Relaxed point defects in ZnIr2S4 (Pnma)

Each is one defect in a periodic cell, named by the atoms that it adds and removes. Nearby atoms may have rearranged, and its site needn't be the most stable one. Unless it was free, the lattice is the bulk crystal's, which may come from another functional.

One interstitial H atom (HIr32S64Zn16, charge +1), loosely relaxed in r2SCAN:
113
Lattice="0 -6.9734 -11.4507 0 6.9734 -11.4507 12.0781 -6.9734 0" pbc="T T T"
S 4.891 -1.737 -21.006
Ir 9.279 -5.234 -20.054
Ir 6.043 -3.485 -20.032
Ir 2.81 -1.723 -20.015
S 7.198 -5.233 -19.061
S 10.051 -6.972 -18.565
S 4.021 -3.497 -18.646
S 10.052 -3.501 -18.559
S 0.83 -1.739 -18.632
S 6.866 -1.741 -18.578
S 4.019 0.004 -18.646
S 1.154 1.742 -18.145
Zn 4.876 -1.749 -17.468
Ir 12.074 -6.977 -17.175
Ir 8.835 -1.747 -17.192
Ir -0.001 3.483 -17.168
Ir 3.257 -5.236 -17.145
Zn 7.206 -5.231 -16.879
S 10.922 -8.726 -16.205
S 5.219 -5.23 -15.759
S 2.032 -3.481 -15.779
S 2.025 -0.011 -15.794
S 8.064 -6.981 -15.699
S 11.253 -5.233 -15.718
S 8.061 -3.482 -15.7
S 4.879 -1.742 -15.285
Zn 1.166 -5.231 -14.604
Zn 1.169 1.737 -14.618
Ir 6.038 -6.973 -14.305
Ir 9.283 -5.226 -14.33
Ir 6.037 -3.486 -14.31
Ir 2.796 -1.74 -14.296
Ir 6.049 0.004 -14.321
Zn 10.867 -8.716 -14.022
Zn 10.899 -1.733 -14.019
S 7.199 -5.228 -13.336
S 6.863 -8.719 -12.854
S 4.014 -6.966 -12.917
S 4.014 -3.485 -12.915
S 0.794 -1.755 -12.926
S 6.877 -1.737 -12.869
S 4.038 0.034 -12.932
S 4.015 3.485 -12.916
S 0.814 5.236 -12.913
S 10.047 -10.471 -12.831
S 10.044 -6.958 -12.831
S 10.045 -3.486 -12.845
S 10.052 0.012 -12.832
S 1.161 -5.229 -12.42
S 1.155 1.746 -12.436
Zn 4.88 -8.709 -11.737
Zn 4.917 -1.744 -11.746
Ir 8.828 -8.72 -11.458
Ir 12.07 -6.979 -11.457
Ir 12.065 -3.48 -11.477
Ir 8.833 -1.737 -11.464
Ir 12.067 -10.464 -11.446
Ir 0 -6.972 -11.449
Ir 3.246 -5.235 -11.424
Ir 3.236 1.769 -11.424
Zn 7.206 -5.223 -11.153
H 2.605 -1.027 -11.196
Zn 7.201 1.747 -11.155
S 10.909 -8.721 -10.472
S 10.916 -1.742 -10.478
S 2.108 -0.218 -10.261
S 2.031 -6.971 -10.058
S 2.051 3.54 -10.117
S 11.248 -12.208 -9.997
S 8.06 -10.455 -9.972
S 8.061 -6.977 -9.973
S 5.218 -5.23 -10.037
S 11.25 -5.243 -10.014
S 2.025 -3.494 -10.044
S 8.064 -3.476 -9.97
S 8.059 -0.003 -9.976
S 5.212 1.753 -10.037
S 4.874 -1.748 -9.55
Zn 1.147 -5.241 -8.874
Zn 0.997 2.107 -8.808
Ir 6.044 -6.969 -8.581
Ir 9.285 -5.24 -8.6
Ir 6.042 -3.488 -8.582
Ir 6.038 -0.001 -8.584
Ir 2.791 -1.752 -8.515
Zn 10.907 -8.732 -8.29
Zn 10.912 -1.744 -8.293
S 7.206 -5.227 -7.609
S 4.021 -3.485 -7.183
S 0.815 -1.752 -7.167
S 4.018 0.006 -7.187
S 10.054 -6.977 -7.114
S 10.06 -3.5 -7.114
S 6.867 -1.739 -7.132
S 1.185 1.716 -6.691
Zn 4.889 -1.735 -6.005
Ir 3.241 -5.227 -5.715
Ir 8.838 -1.741 -5.746
Ir -0.001 -0.009 -5.724
Ir 0.008 3.48 -5.725
Zn 7.214 -5.221 -5.425
S 10.916 -8.718 -4.748
S 8.068 -6.979 -4.254
S 5.219 -5.227 -4.322
S 11.257 -5.232 -4.272
S 2.025 -3.48 -4.334
S 2.026 -0.011 -4.327
S 8.066 -3.474 -4.243
S 4.877 -1.744 -3.825
Ir 9.286 -5.23 -2.877
Ir 6.04 -3.49 -2.856
Ir 2.79 -1.746 -2.84
S 7.205 -5.231 -1.888
